Relaxed surfaces of Ti2CS (P63/mmc)

Miller indices refer to the conventional cell with roughly a = 3.2 Å, c = 11.2 Å. A slab's termination, or an adsorbate's site, needn't be the most stable one. Unless it was free, the lattice is the bulk crystal's, which may come from another functional.

A (0001) slab with S6Ti4 beyond the crystal's formula (4 C, 10 S and 12 Ti atoms), relaxed in r2SCAN+rVV10:
26
Lattice="3.1959 0 0 0 5.5355 0 0 0 37.0883" pbc="T T F"
S 0.246 0.001 9.817
S 1.844 2.768 9.817
Ti 1.844 0.923 11.278
Ti 0.246 3.69 11.278
S 0.246 1.845 12.925
S 1.844 4.613 12.925
Ti 1.844 0.923 14.634
Ti 0.246 3.69 14.634
C 0.246 0 15.737
C 1.844 2.768 15.737
Ti 0.246 1.845 16.848
Ti 1.844 4.613 16.848
S 1.844 0.922 18.54
S 0.246 3.69 18.54
Ti 0.246 1.845 20.221
Ti 1.844 4.613 20.221
C 0.246 0 21.341
C 1.844 2.768 21.341
Ti 1.844 0.923 22.446
Ti 0.246 3.69 22.446
S 0.246 1.845 24.151
S 1.844 4.613 24.151
Ti 1.844 0.922 25.836
Ti 0.246 3.69 25.836
S 0.246 1.845 27.299
S 1.844 4.613 27.299

A (0001) slab (4 C, 4 S and 8 Ti atoms), relaxed in r2SCAN+rVV10:
16
Lattice="3.1959 0 0 0 5.5355 0 0 0 25.8941" pbc="T T F"
S 1.598 4.704 7.394
Ti 0 3.776 8.987
Ti 1.598 0.824 9.082
C 1.598 2.755 10.089
C 0 5.518 10.15
Ti 0 1.861 11.234
Ti 1.598 4.57 11.286
S 1.598 0.903 12.944
S 0 3.67 12.95
Ti 0 1.802 14.608
Ti 1.598 4.629 14.66
C 1.598 2.75 15.744
C 0 5.522 15.805
Ti 0 3.592 16.812
Ti 1.598 1.008 16.907
S 0 1.936 18.5

A (0001) slab with S beyond the crystal's formula (2 C, 3 S and 4 Ti atoms), relaxed in r2SCAN+rVV10:
9
Lattice="3.1959 0 0 -1.598 2.7677 0 0 0 25.8941" pbc="T T F"
S 0 1.845 7.397
Ti 1.598 0.923 8.902
C 0 0 10.155
Ti 0 1.845 11.247
S 1.598 0.923 12.947
Ti 0 1.845 14.648
C 0 0 15.739
Ti 1.598 0.923 16.992
S 0 1.845 18.497

A (0001) slab with CTi2 beyond the crystal's formula (3 C, 2 S and 6 Ti atoms), relaxed in r2SCAN+rVV10:
11
Lattice="3.1959 0 0 -1.598 2.7677 0 0 0 28.1148" pbc="T T F"
Ti 1.598 0.923 7.374
C 0 0 8.402
Ti 0 1.845 9.579
S 1.598 0.923 11.25
Ti 0 1.845 12.945
C 0 0 14.057
Ti 1.598 0.923 15.17
S 0 1.845 16.865
Ti 1.598 0.923 18.536
C 0 0 19.713
Ti 0 1.845 20.741
